Relaxed structures from a DFT study of an adlayer of atomic Br on Al-terminated γ-TiAl(110)

They can include metastable forms and reference structures, such as a clean host or a free molecule. Learned potentials proposed many of the starting structures, and made any amorphous part.

A slab (Al48BrTi36), relaxed in rev-vdW-DF2 with the first 48 atoms held:
85
Lattice="12.1905 0 0 -4.0635 11.2331 0 0 0 25" pbc="T T F"
Al 0 1.404 6
Al 4.064 1.404 6
Al 8.127 1.404 6
Al 0 4.212 6
Al 4.064 4.212 6
Al 8.127 4.212 6
Al 0 7.021 6
Al 4.064 7.021 6
Al 8.127 7.021 6
Al 0 9.829 6
Al 4.064 9.829 6
Al 8.127 9.829 6
Ti 2.032 0 7.404
Ti 6.095 0 7.404
Ti 10.159 0 7.404
Ti 2.032 2.808 7.404
Ti 6.095 2.808 7.404
Ti 10.159 2.808 7.404
Ti -2.032 5.617 7.404
Ti 2.032 5.617 7.404
Ti 6.095 5.617 7.404
Ti -2.032 8.425 7.404
Ti 2.032 8.425 7.404
Ti 6.095 8.425 7.404
Al 0 1.404 8.808
Al 4.064 1.404 8.808
Al 8.127 1.404 8.808
Al 0 4.212 8.808
Al 4.064 4.212 8.808
Al 8.127 4.212 8.808
Al 0 7.021 8.808
Al 4.064 7.021 8.808
Al 8.127 7.021 8.808
Al 0 9.829 8.808
Al 4.064 9.829 8.808
Al 8.127 9.829 8.808
Ti 2.032 0 10.212
Ti 6.095 0 10.212
Ti 10.159 0 10.212
Ti 2.032 2.808 10.212
Ti 6.095 2.808 10.212
Ti 10.159 2.808 10.212
Ti -2.032 5.617 10.212
Ti 2.032 5.617 10.212
Ti 6.095 5.617 10.212
Ti -2.032 8.425 10.212
Ti 2.032 8.425 10.212
Ti 6.095 8.425 10.212
Al 0.001 1.404 11.639
Al 4.064 1.404 11.635
Al 8.125 1.403 11.636
Al 0.002 4.213 11.636
Al 4.063 4.213 11.635
Al 8.126 4.213 11.639
Al 0.002 7.02 11.633
Al 4.062 7.02 11.633
Al 8.128 7.014 11.623
Al 0.002 9.829 11.633
Al 4.062 9.829 11.633
Al 8.127 9.835 11.623
Ti 2.028 0.005 13.047
Ti 10.164 0.006 13.049
Ti 2.037 2.815 13.048
Ti 6.09 2.802 13.048
Ti 10.159 2.808 13.043
Ti 6.099 5.612 13.048
Ti 10.154 5.611 13.048
Ti -2.023 8.425 13.01
Ti 6.087 8.424 13.01
Ti 2.032 5.621 13.051
Ti 2.032 8.425 13.058
Ti 2.031 11.229 13.051
Al 0 1.419 14.37
Al 4.06 1.402 14.369
Al 8.128 1.401 14.368
Al -0.001 4.216 14.368
Al 4.066 4.214 14.369
Al 8.127 4.198 14.37
Al -0.022 7.023 14.371
Al 4.085 7.024 14.37
Al 8.126 6.974 14.434
Al -0.022 9.826 14.37
Al 4.085 9.826 14.371
Al 8.127 9.876 14.433
Br 8.129 8.425 16.552

A slab (Al48BrTi36), relaxed in rev-vdW-DF2 with the first 48 atoms held:
85
Lattice="12.1905 0 0 -4.0635 11.2331 0 0 0 25" pbc="T T F"
Al 0 1.404 6
Al 4.064 1.404 6
Al 8.127 1.404 6
Al 0 4.212 6
Al 4.064 4.212 6
Al 8.127 4.212 6
Al 0 7.021 6
Al 4.064 7.021 6
Al 8.127 7.021 6
Al 0 9.829 6
Al 4.064 9.829 6
Al 8.127 9.829 6
Ti 2.032 0 7.404
Ti 6.095 0 7.404
Ti 10.159 0 7.404
Ti 2.032 2.808 7.404
Ti 6.095 2.808 7.404
Ti 10.159 2.808 7.404
Ti -2.032 5.617 7.404
Ti 2.032 5.617 7.404
Ti 6.095 5.617 7.404
Ti -2.032 8.425 7.404
Ti 2.032 8.425 7.404
Ti 6.095 8.425 7.404
Al 0 1.404 8.808
Al 4.064 1.404 8.808
Al 8.127 1.404 8.808
Al 0 4.212 8.808
Al 4.064 4.212 8.808
Al 8.127 4.212 8.808
Al 0 7.021 8.808
Al 4.064 7.021 8.808
Al 8.127 7.021 8.808
Al 0 9.829 8.808
Al 4.064 9.829 8.808
Al 8.127 9.829 8.808
Ti 2.032 0 10.212
Ti 6.095 0 10.212
Ti 10.159 0 10.212
Ti 2.032 2.808 10.212
Ti 6.095 2.808 10.212
Ti 10.159 2.808 10.212
Ti -2.032 5.617 10.212
Ti 2.032 5.617 10.212
Ti 6.095 5.617 10.212
Ti -2.032 8.425 10.212
Ti 2.032 8.425 10.212
Ti 6.095 8.425 10.212
Al 0.003 1.412 11.618
Al 4.063 1.403 11.637
Al 8.125 1.393 11.635
Al 0.005 4.233 11.626
Al 4.064 4.212 11.64
Al 8.122 4.193 11.626
Al 0.003 7.032 11.635
Al 4.065 7.021 11.636
Al 8.123 7.013 11.618
Al 8.126 9.829 11.624
Al 0.007 9.83 11.67
Al 4.059 9.828 11.666
Ti 2.011 0.032 13.034
Ti 10.18 0.023 13.036
Ti 2.001 2.842 13.029
Ti 10.189 2.818 13.015
Ti 6.125 5.582 13.029
Ti 10.128 5.609 13.015
Ti -2.056 8.402 13.036
Ti 6.111 8.394 13.034
Ti 6.095 2.756 13.063
Ti 2.034 5.668 13.064
Ti 2.041 8.43 13.125
Ti 2.031 11.228 13.126
Al 8.126 9.829 14.344
Al 0.001 1.425 14.354
Al 3.985 1.439 14.357
Al 8.204 1.429 14.355
Al -0.013 4.239 14.353
Al 4.064 4.21 14.352
Al 8.14 4.188 14.353
Al -0.076 7 14.354
Al 4.145 6.981 14.358
Al 8.123 7 14.354
Al -0.341 9.832 14.462
Al 4.402 9.826 14.461
Br 2.043 9.824 15.616

A slab (Al48BrTi36), relaxed in rev-vdW-DF2 with the first 48 atoms held:
85
Lattice="12.1905 0 0 -4.0635 11.2331 0 0 0 25" pbc="T T F"
Al 0 1.404 6
Al 4.064 1.404 6
Al 8.127 1.404 6
Al 0 4.212 6
Al 4.064 4.212 6
Al 8.127 4.212 6
Al 0 7.021 6
Al 4.064 7.021 6
Al 8.127 7.021 6
Al 0 9.829 6
Al 4.064 9.829 6
Al 8.127 9.829 6
Ti 2.032 0 7.404
Ti 6.095 0 7.404
Ti 10.159 0 7.404
Ti 2.032 2.808 7.404
Ti 6.095 2.808 7.404
Ti 10.159 2.808 7.404
Ti -2.032 5.617 7.404
Ti 2.032 5.617 7.404
Ti 6.095 5.617 7.404
Ti -2.032 8.425 7.404
Ti 2.032 8.425 7.404
Ti 6.095 8.425 7.404
Al 0 1.404 8.808
Al 4.064 1.404 8.808
Al 8.127 1.404 8.808
Al 0 4.212 8.808
Al 4.064 4.212 8.808
Al 8.127 4.212 8.808
Al 0 7.021 8.808
Al 4.064 7.021 8.808
Al 8.127 7.021 8.808
Al 0 9.829 8.808
Al 4.064 9.829 8.808
Al 8.127 9.829 8.808
Ti 2.032 0 10.212
Ti 6.095 0 10.212
Ti 10.159 0 10.212
Ti 2.032 2.808 10.212
Ti 6.095 2.808 10.212
Ti 10.159 2.808 10.212
Ti -2.032 5.617 10.212
Ti 2.032 5.617 10.212
Ti 6.095 5.617 10.212
Ti -2.032 8.425 10.212
Ti 2.032 8.425 10.212
Ti 6.095 8.425 10.212
Al -0.008 1.404 11.646
Al 4.071 1.405 11.646
Al 8.127 1.404 11.628
Al -0.003 4.205 11.64
Al 4.065 4.204 11.64
Al 8.129 4.225 11.623
Al 0 7.021 11.635
Al 4.061 7.013 11.635
Al 8.13 7.028 11.635
Al 0.003 9.836 11.64
Al 4.062 9.816 11.623
Al 8.125 9.837 11.64
Ti 6.138 2.81 13.048
Ti 10.118 2.81 13.048
Ti -2.027 5.623 13.042
Ti 6.096 5.619 13.041
Ti 2.027 8.419 13.042
Ti 6.094 8.423 13.041
Ti 2.073 11.232 13.048
Ti 6.053 11.231 13.047
Ti 2.032 0.011 13.072
Ti 2.031 2.797 13.072
Ti 2.026 5.602 13.052
Ti -2.026 8.44 13.052
Al -0.054 1.403 14.383
Al 4.117 1.405 14.383
Al -0.02 4.201 14.372
Al 4.081 4.203 14.371
Al 8.13 4.246 14.359
Al 0 7.021 14.371
Al 4.061 7.009 14.364
Al 8.129 7.032 14.364
Al 0.02 9.84 14.372
Al 4.061 9.796 14.359
Al 8.109 9.838 14.371
Al 8.126 1.404 14.625
Br 8.129 1.404 16.978

A slab (Al48Br4Ti36), relaxed in rev-vdW-DF2 with the first 48 atoms held:
88
Lattice="12.1905 0 0 -4.0635 11.2331 0 0 0 25" pbc="T T F"
Al 0 1.404 6
Al 4.064 1.404 6
Al 8.127 1.404 6
Al 0 4.212 6
Al 4.064 4.212 6
Al 8.127 4.212 6
Al 0 7.021 6
Al 4.064 7.021 6
Al 8.127 7.021 6
Al 0 9.829 6
Al 4.064 9.829 6
Al 8.127 9.829 6
Ti 2.032 0 7.404
Ti 6.095 0 7.404
Ti 10.159 0 7.404
Ti 2.032 2.808 7.404
Ti 6.095 2.808 7.404
Ti 10.159 2.808 7.404
Ti -2.032 5.617 7.404
Ti 2.032 5.617 7.404
Ti 6.095 5.617 7.404
Ti -2.032 8.425 7.404
Ti 2.032 8.425 7.404
Ti 6.095 8.425 7.404
Al 0 1.404 8.808
Al 4.064 1.404 8.808
Al 8.127 1.404 8.808
Al 0 4.212 8.808
Al 4.064 4.212 8.808
Al 8.127 4.212 8.808
Al 0 7.021 8.808
Al 4.064 7.021 8.808
Al 8.127 7.021 8.808
Al 0 9.829 8.808
Al 4.064 9.829 8.808
Al 8.127 9.829 8.808
Ti 2.032 0 10.212
Ti 6.095 0 10.212
Ti 10.159 0 10.212
Ti 2.032 2.808 10.212
Ti 6.095 2.808 10.212
Ti 10.159 2.808 10.212
Ti -2.032 5.617 10.212
Ti 2.032 5.617 10.212
Ti 6.095 5.617 10.212
Ti -2.032 8.425 10.212
Ti 2.032 8.425 10.212
Ti 6.095 8.425 10.212
Al 0.001 1.402 11.633
Al 4.062 1.402 11.633
Al 8.127 1.395 11.622
Al 0.002 4.214 11.633
Al 4.063 4.214 11.634
Al 8.128 4.222 11.622
Al 0.001 7.014 11.614
Al 4.062 7.013 11.614
Al 8.129 7.015 11.616
Al 0 9.836 11.614
Al 4.062 9.834 11.616
Al 8.129 9.837 11.614
Ti 6.104 0.002 13.039
Ti 10.15 0.002 13.04
Ti 6.093 2.807 13.002
Ti 10.161 2.809 13.002
Ti 6.105 5.614 13.04
Ti 10.151 5.615 13.039
Ti -2.026 8.433 12.982
Ti 2.027 8.417 12.982
Ti 6.096 8.425 12.979
Ti 2.033 0.016 13.053
Ti 2.032 2.808 13.052
Ti 2.031 5.601 13.052
Al -0.029 1.418 14.367
Al 4.09 1.418 14.367
Al 8.125 1.373 14.431
Al -0.026 4.199 14.367
Al 4.093 4.198 14.367
Al 8.129 4.243 14.431
Al -0.008 6.97 14.432
Al 4.069 6.965 14.432
Al 8.128 6.991 14.43
Al 0.007 9.88 14.431
Al 4.063 9.858 14.43
Al 8.121 9.884 14.432
Br -0.002 8.424 16.523
Br 4.063 8.409 16.528
Br 8.125 8.442 16.528
Br 8.124 2.809 16.552

A slab (Al48Br4Ti36), relaxed in rev-vdW-DF2 with the first 48 atoms held:
88
Lattice="12.1905 0 0 -4.0635 11.2331 0 0 0 25" pbc="T T F"
Al 0 1.404 6
Al 4.064 1.404 6
Al 8.127 1.404 6
Al 0 4.212 6
Al 4.064 4.212 6
Al 8.127 4.212 6
Al 0 7.021 6
Al 4.064 7.021 6
Al 8.127 7.021 6
Al 0 9.829 6
Al 4.064 9.829 6
Al 8.127 9.829 6
Ti 2.032 0 7.404
Ti 6.095 0 7.404
Ti 10.159 0 7.404
Ti 2.032 2.808 7.404
Ti 6.095 2.808 7.404
Ti 10.159 2.808 7.404
Ti -2.032 5.617 7.404
Ti 2.032 5.617 7.404
Ti 6.095 5.617 7.404
Ti -2.032 8.425 7.404
Ti 2.032 8.425 7.404
Ti 6.095 8.425 7.404
Al 0 1.404 8.808
Al 4.064 1.404 8.808
Al 8.127 1.404 8.808
Al 0 4.212 8.808
Al 4.064 4.212 8.808
Al 8.127 4.212 8.808
Al 0 7.021 8.808
Al 4.064 7.021 8.808
Al 8.127 7.021 8.808
Al 0 9.829 8.808
Al 4.064 9.829 8.808
Al 8.127 9.829 8.808
Ti 2.032 0 10.212
Ti 6.095 0 10.212
Ti 10.159 0 10.212
Ti 2.032 2.808 10.212
Ti 6.095 2.808 10.212
Ti 10.159 2.808 10.212
Ti -2.032 5.617 10.212
Ti 2.032 5.617 10.212
Ti 6.095 5.617 10.212
Ti -2.032 8.425 10.212
Ti 2.032 8.425 10.212
Ti 6.095 8.425 10.212
Al 0.001 1.397 11.617
Al 4.062 1.403 11.631
Al 8.127 1.396 11.62
Al 0 4.22 11.62
Al 4.065 4.214 11.631
Al 8.126 4.219 11.617
Al 0 7.013 11.62
Al 4.065 7.014 11.617
Al 8.126 7.019 11.631
Al -0.001 9.836 11.617
Al 4.063 9.837 11.621
Al 8.128 9.83 11.631
Ti 2.032 0 13.044
Ti 6.103 0.011 13.042
Ti 2.038 2.803 13.013
Ti 6.089 2.814 13.013
Ti 10.158 2.808 12.975
Ti -2.024 5.628 13.042
Ti 2.024 5.605 13.042
Ti 6.096 5.617 13.044
Ti -2.038 8.43 13.013
Ti 2.031 8.425 12.975
Ti 6.101 8.42 13.013
Ti 6.088 11.222 13.043
Al -0.029 1.35 14.434
Al 4.065 1.419 14.368
Al 8.155 1.376 14.43
Al -0.027 4.24 14.43
Al 4.063 4.197 14.368
Al 8.158 4.266 14.433
Al 0.028 6.993 14.43
Al 4.034 6.967 14.433
Al 8.129 7.036 14.368
Al 8.127 9.814 14.369
Al 0.031 9.883 14.433
Al 4.037 9.857 14.43
Br 0.028 2.789 16.536
Br 8.112 2.827 16.537
Br -0.016 8.443 16.537
Br 4.09 8.406 16.537

A slab (Al48Br4Ti36), relaxed in rev-vdW-DF2 with the first 48 atoms held:
88
Lattice="12.1905 0 0 -4.0635 11.2331 0 0 0 25" pbc="T T F"
Al 0 1.404 6
Al 4.064 1.404 6
Al 8.127 1.404 6
Al 0 4.212 6
Al 4.064 4.212 6
Al 8.127 4.212 6
Al 0 7.021 6
Al 4.064 7.021 6
Al 8.127 7.021 6
Al 0 9.829 6
Al 4.064 9.829 6
Al 8.127 9.829 6
Ti 2.032 0 7.404
Ti 6.095 0 7.404
Ti 10.159 0 7.404
Ti 2.032 2.808 7.404
Ti 6.095 2.808 7.404
Ti 10.159 2.808 7.404
Ti -2.032 5.617 7.404
Ti 2.032 5.617 7.404
Ti 6.095 5.617 7.404
Ti -2.032 8.425 7.404
Ti 2.032 8.425 7.404
Ti 6.095 8.425 7.404
Al 0 1.404 8.808
Al 4.064 1.404 8.808
Al 8.127 1.404 8.808
Al 0 4.212 8.808
Al 4.064 4.212 8.808
Al 8.127 4.212 8.808
Al 0 7.021 8.808
Al 4.064 7.021 8.808
Al 8.127 7.021 8.808
Al 0 9.829 8.808
Al 4.064 9.829 8.808
Al 8.127 9.829 8.808
Ti 2.032 0 10.212
Ti 6.095 0 10.212
Ti 10.159 0 10.212
Ti 2.032 2.808 10.212
Ti 6.095 2.808 10.212
Ti 10.159 2.808 10.212
Ti -2.032 5.617 10.212
Ti 2.032 5.617 10.212
Ti 6.095 5.617 10.212
Ti -2.032 8.425 10.212
Ti 2.032 8.425 10.212
Ti 6.095 8.425 10.212
Al -0.002 1.396 11.621
Al 4.067 1.397 11.62
Al 8.126 1.402 11.627
Al -0.001 4.22 11.621
Al 4.067 4.22 11.617
Al 8.126 4.212 11.63
Al 0.002 7.014 11.621
Al 4.065 7.021 11.629
Al 8.123 7.013 11.617
Al 0.003 9.837 11.621
Al 4.065 9.831 11.627
Al 8.124 9.836 11.62
Ti 2.032 0 13.04
Ti 6.085 0 13.045
Ti 10.169 0 13.044
Ti 2.037 2.815 12.971
Ti 6.106 2.807 13.016
Ti 10.143 2.799 13.015
Ti -2.026 5.605 13.042
Ti 2.027 5.628 13.041
Ti 6.095 5.616 13.043
Ti -2.037 8.418 12.971
Ti 2.048 8.434 13.015
Ti 6.084 8.425 13.015
Al 0.032 1.372 14.427
Al 4.03 1.376 14.428
Al 8.124 1.399 14.369
Al 0.029 4.245 14.429
Al 8.127 4.195 14.369
Al 4.037 4.268 14.432
Al -0.028 6.988 14.429
Al 4.063 7.038 14.369
Al 8.153 6.964 14.431
Al 4.067 9.835 14.369
Al -0.031 9.861 14.427
Al 8.16 9.856 14.429
Br -0.018 2.809 16.54
Br 4.08 2.826 16.536
Br 0.017 8.424 16.54
Br 8.108 8.411 16.535

A slab (Al48Br6Ti36), relaxed in rev-vdW-DF2 with the first 48 atoms held:
90
Lattice="12.1905 0 0 -4.0635 11.2331 0 0 0 25" pbc="T T F"
Al 0 1.404 6
Al 4.064 1.404 6
Al 8.127 1.404 6
Al 0 4.212 6
Al 4.064 4.212 6
Al 8.127 4.212 6
Al 0 7.021 6
Al 4.064 7.021 6
Al 8.127 7.021 6
Al 0 9.829 6
Al 4.064 9.829 6
Al 8.127 9.829 6
Ti 2.032 0 7.404
Ti 6.095 0 7.404
Ti 10.159 0 7.404
Ti 2.032 2.808 7.404
Ti 6.095 2.808 7.404
Ti 10.159 2.808 7.404
Ti -2.032 5.617 7.404
Ti 2.032 5.617 7.404
Ti 6.095 5.617 7.404
Ti -2.032 8.425 7.404
Ti 2.032 8.425 7.404
Ti 6.095 8.425 7.404
Al 0 1.404 8.808
Al 4.064 1.404 8.808
Al 8.127 1.404 8.808
Al 0 4.212 8.808
Al 4.064 4.212 8.808
Al 8.127 4.212 8.808
Al 0 7.021 8.808
Al 4.064 7.021 8.808
Al 8.127 7.021 8.808
Al 0 9.829 8.808
Al 4.064 9.829 8.808
Al 8.127 9.829 8.808
Ti 2.032 0 10.212
Ti 6.095 0 10.212
Ti 10.159 0 10.212
Ti 2.032 2.808 10.212
Ti 6.095 2.808 10.212
Ti 10.159 2.808 10.212
Ti -2.032 5.617 10.212
Ti 2.032 5.617 10.212
Ti 6.095 5.617 10.212
Ti -2.032 8.425 10.212
Ti 2.032 8.425 10.212
Ti 6.095 8.425 10.212
Al 0 1.396 11.615
Al 4.064 1.396 11.615
Al 8.127 1.396 11.615
Al 0 4.221 11.615
Al 4.064 4.22 11.615
Al 8.127 4.22 11.615
Al 0 7.013 11.615
Al 4.064 7.013 11.615
Al 8.127 7.013 11.615
Al 0 9.837 11.615
Al 4.064 9.837 11.615
Al 8.127 9.837 11.615
Ti 2.032 0 13.035
Ti 6.095 0 13.035
Ti 10.159 0 13.035
Ti 2.032 2.808 12.98
Ti 6.095 2.808 12.98
Ti 10.159 2.808 12.98
Ti -2.032 5.617 13.035
Ti 2.032 5.617 13.035
Ti 6.095 5.617 13.035
Ti -2.032 8.425 12.98
Ti 2.032 8.425 12.98
Ti 6.095 8.425 12.98
Al -0.001 1.372 14.429
Al 4.063 1.371 14.429
Al 8.126 1.372 14.429
Al 0.001 4.245 14.429
Al 4.064 4.245 14.429
Al 8.127 4.245 14.429
Al -0.001 6.988 14.429
Al 4.063 6.988 14.429
Al 8.126 6.988 14.429
Al 0.001 9.861 14.429
Al 4.064 9.862 14.429
Al 8.128 9.862 14.429
Br -0.001 2.808 16.531
Br 4.063 2.809 16.531
Br 8.126 2.809 16.531
Br -0.001 8.425 16.531
Br 4.063 8.425 16.531
Br 8.126 8.425 16.531

A slab (Al48Br6Ti36), relaxed in rev-vdW-DF2 with the first 48 atoms held:
90
Lattice="12.1905 0 0 -4.0635 11.2331 0 0 0 25" pbc="T T F"
Al 0 1.404 6
Al 4.064 1.404 6
Al 8.127 1.404 6
Al 0 4.212 6
Al 4.064 4.212 6
Al 8.127 4.212 6
Al 0 7.021 6
Al 4.064 7.021 6
Al 8.127 7.021 6
Al 0 9.829 6
Al 4.064 9.829 6
Al 8.127 9.829 6
Ti 2.032 0 7.404
Ti 6.095 0 7.404
Ti 10.159 0 7.404
Ti 2.032 2.808 7.404
Ti 6.095 2.808 7.404
Ti 10.159 2.808 7.404
Ti -2.032 5.617 7.404
Ti 2.032 5.617 7.404
Ti 6.095 5.617 7.404
Ti -2.032 8.425 7.404
Ti 2.032 8.425 7.404
Ti 6.095 8.425 7.404
Al 0 1.404 8.808
Al 4.064 1.404 8.808
Al 8.127 1.404 8.808
Al 0 4.212 8.808
Al 4.064 4.212 8.808
Al 8.127 4.212 8.808
Al 0 7.021 8.808
Al 4.064 7.021 8.808
Al 8.127 7.021 8.808
Al 0 9.829 8.808
Al 4.064 9.829 8.808
Al 8.127 9.829 8.808
Ti 2.032 0 10.212
Ti 6.095 0 10.212
Ti 10.159 0 10.212
Ti 2.032 2.808 10.212
Ti 6.095 2.808 10.212
Ti 10.159 2.808 10.212
Ti -2.032 5.617 10.212
Ti 2.032 5.617 10.212
Ti 6.095 5.617 10.212
Ti -2.032 8.425 10.212
Ti 2.032 8.425 10.212
Ti 6.095 8.425 10.212
Al 0.006 1.408 11.593
Al 4.057 1.389 11.62
Al 8.127 1.385 11.612
Al 0.007 4.245 11.604
Al 4.06 4.217 11.621
Al 8.122 4.195 11.608
Al -0.001 7.038 11.64
Al 4.062 7.019 11.633
Al 8.124 6.997 11.603
Al 8.124 9.835 11.605
Al 0.001 9.83 11.672
Al 4.064 9.826 11.671
Ti 10.191 2.818 12.945
Ti 1.995 0.003 13.022
Ti 10.211 0.02 13.035
Ti 6.088 2.73 13.004
Ti 2.005 2.844 12.951
Ti 6.132 5.576 13.013
Ti 10.126 5.617 13.021
Ti -2.06 8.413 12.984
Ti 6.119 8.383 12.985
Ti 2.021 5.7 13.078
Ti 2.036 8.437 13.126
Ti 2.029 11.212 13.088
Al 4.181 6.998 14.349
Al 3.923 1.337 14.416
Al 0.013 1.391 14.416
Al 8.247 1.374 14.396
Al 8.146 4.213 14.42
Al -0.017 4.299 14.422
Al 4.059 4.257 14.414
Al 8.124 6.976 14.415
Al -0.123 7.061 14.37
Al 8.14 9.848 14.439
Al 4.491 9.812 14.504
Al -0.966 9.834 15.004
Br 2.135 9.864 15.407
Br 0.009 2.828 16.503
Br 4.061 2.803 16.487
Br 8.127 2.771 16.523
Br 7.899 8.405 16.533
Br -0.802 9.923 17.316

A slab (Al48Br6Ti36), relaxed in rev-vdW-DF2 with the first 48 atoms held:
90
Lattice="12.1905 0 0 -4.0635 11.2331 0 0 0 25" pbc="T T F"
Al 0 1.404 6
Al 4.064 1.404 6
Al 8.127 1.404 6
Al 0 4.212 6
Al 4.064 4.212 6
Al 8.127 4.212 6
Al 0 7.021 6
Al 4.064 7.021 6
Al 8.127 7.021 6
Al 0 9.829 6
Al 4.064 9.829 6
Al 8.127 9.829 6
Ti 2.032 0 7.404
Ti 6.095 0 7.404
Ti 10.159 0 7.404
Ti 2.032 2.808 7.404
Ti 6.095 2.808 7.404
Ti 10.159 2.808 7.404
Ti -2.032 5.617 7.404
Ti 2.032 5.617 7.404
Ti 6.095 5.617 7.404
Ti -2.032 8.425 7.404
Ti 2.032 8.425 7.404
Ti 6.095 8.425 7.404
Al 0 1.404 8.808
Al 4.064 1.404 8.808
Al 8.127 1.404 8.808
Al 0 4.212 8.808
Al 4.064 4.212 8.808
Al 8.127 4.212 8.808
Al 0 7.021 8.808
Al 4.064 7.021 8.808
Al 8.127 7.021 8.808
Al 0 9.829 8.808
Al 4.064 9.829 8.808
Al 8.127 9.829 8.808
Ti 2.032 0 10.212
Ti 6.095 0 10.212
Ti 10.159 0 10.212
Ti 2.032 2.808 10.212
Ti 6.095 2.808 10.212
Ti 10.159 2.808 10.212
Ti -2.032 5.617 10.212
Ti 2.032 5.617 10.212
Ti 6.095 5.617 10.212
Ti -2.032 8.425 10.212
Ti 2.032 8.425 10.212
Ti 6.095 8.425 10.212
Al 0.004 1.424 11.61
Al 4.067 1.411 11.621
Al 8.119 1.372 11.61
Al 0.004 4.234 11.623
Al 4.074 4.221 11.63
Al 8.117 4.204 11.599
Al 8.129 7.017 11.607
Al 0.004 9.823 11.619
Al 4.065 9.813 11.637
Al 8.127 9.85 11.604
Al 0.001 7.019 11.675
Al 4.063 7.022 11.668
Ti 10.123 2.791 12.948
Ti 1.99 0.05 12.962
Ti 6.097 2.773 12.985
Ti 2.069 2.897 13.032
Ti 6.139 5.61 13.011
Ti 10.091 5.593 13.038
Ti 6.112 8.432 12.995
Ti -2.044 8.465 12.982
Ti 2.045 11.158 13.046
Ti 6.136 11.231 13.035
Ti 2.055 5.638 13.115
Ti 2.021 8.413 13.109
Al 8.149 1.316 14.425
Al -0.008 1.406 14.417
Al 4.05 1.454 14.424
Al -0.136 4.239 14.399
Al 4.184 4.219 14.364
Al 8.131 4.219 14.422
Al 8.115 7.002 14.443
Al -0.151 9.84 14.414
Al 4.162 9.791 14.372
Al 8.161 9.88 14.413
Al -0.439 7.033 14.505
Al 4.987 7.001 14.987
Br 1.909 7.014 15.418
Br 8.078 2.783 16.514
Br 0.029 2.859 16.529
Br 8.342 8.446 16.533
Br -0.009 11.221 16.549
Br 4.861 6.823 17.296

A slab (Al48Br6Ti36), relaxed in rev-vdW-DF2 with the first 48 atoms held:
90
Lattice="12.1905 0 0 -4.0635 11.2331 0 0 0 25" pbc="T T F"
Al 0 1.404 6
Al 4.064 1.404 6
Al 8.127 1.404 6
Al 0 4.212 6
Al 4.064 4.212 6
Al 8.127 4.212 6
Al 0 7.021 6
Al 4.064 7.021 6
Al 8.127 7.021 6
Al 0 9.829 6
Al 4.064 9.829 6
Al 8.127 9.829 6
Ti 2.032 0 7.404
Ti 6.095 0 7.404
Ti 10.159 0 7.404
Ti 2.032 2.808 7.404
Ti 6.095 2.808 7.404
Ti 10.159 2.808 7.404
Ti -2.032 5.617 7.404
Ti 2.032 5.617 7.404
Ti 6.095 5.617 7.404
Ti -2.032 8.425 7.404
Ti 2.032 8.425 7.404
Ti 6.095 8.425 7.404
Al 0 1.404 8.808
Al 4.064 1.404 8.808
Al 8.127 1.404 8.808
Al 0 4.212 8.808
Al 4.064 4.212 8.808
Al 8.127 4.212 8.808
Al 0 7.021 8.808
Al 4.064 7.021 8.808
Al 8.127 7.021 8.808
Al 0 9.829 8.808
Al 4.064 9.829 8.808
Al 8.127 9.829 8.808
Ti 2.032 0 10.212
Ti 6.095 0 10.212
Ti 10.159 0 10.212
Ti 2.032 2.808 10.212
Ti 6.095 2.808 10.212
Ti 10.159 2.808 10.212
Ti -2.032 5.617 10.212
Ti 2.032 5.617 10.212
Ti 6.095 5.617 10.212
Ti -2.032 8.425 10.212
Ti 2.032 8.425 10.212
Ti 6.095 8.425 10.212
Al 0.008 1.423 11.613
Al 4.067 1.403 11.637
Al 8.112 1.376 11.613
Al -0.001 4.232 11.62
Al 4.076 4.218 11.633
Al 8.114 4.216 11.603
Al 8.126 7.012 11.599
Al 0.001 9.823 11.64
Al 4.058 9.823 11.627
Al 8.135 9.857 11.597
Al 0.004 7.029 11.674
Al 4.061 7.007 11.661
Ti 10.12 2.814 12.933
Ti 6.128 8.446 12.934
Ti 1.998 0.034 13.025
Ti 10.177 0.01 13.006
Ti 6.11 2.777 12.998
Ti 2.057 2.868 13.039
Ti 2.024 5.605 13.049
Ti 10.122 5.632 13.023
Ti -2.052 8.451 12.987
Ti 6.13 5.612 13.071
Ti 2.061 8.419 13.098
Ti 2.046 11.164 13.089
Al -0.064 1.405 14.41
Al 4.067 1.397 14.364
Al 8.176 1.354 14.422
Al 4.159 4.197 14.366
Al 8.157 4.237 14.423
Al -0.167 4.287 14.411
Al 8.116 7.011 14.445
Al -0.109 9.816 14.367
Al 8.087 9.881 14.405
Al 4.193 9.848 14.458
Al 4.639 7.03 14.752
Al -0.96 7.023 15.016
Br 2.052 6.966 15.266
Br 0.04 2.834 16.496
Br 8.134 2.811 16.524
Br 8.196 8.487 16.526
Br 4.577 8.664 16.732
Br -0.758 6.817 17.322
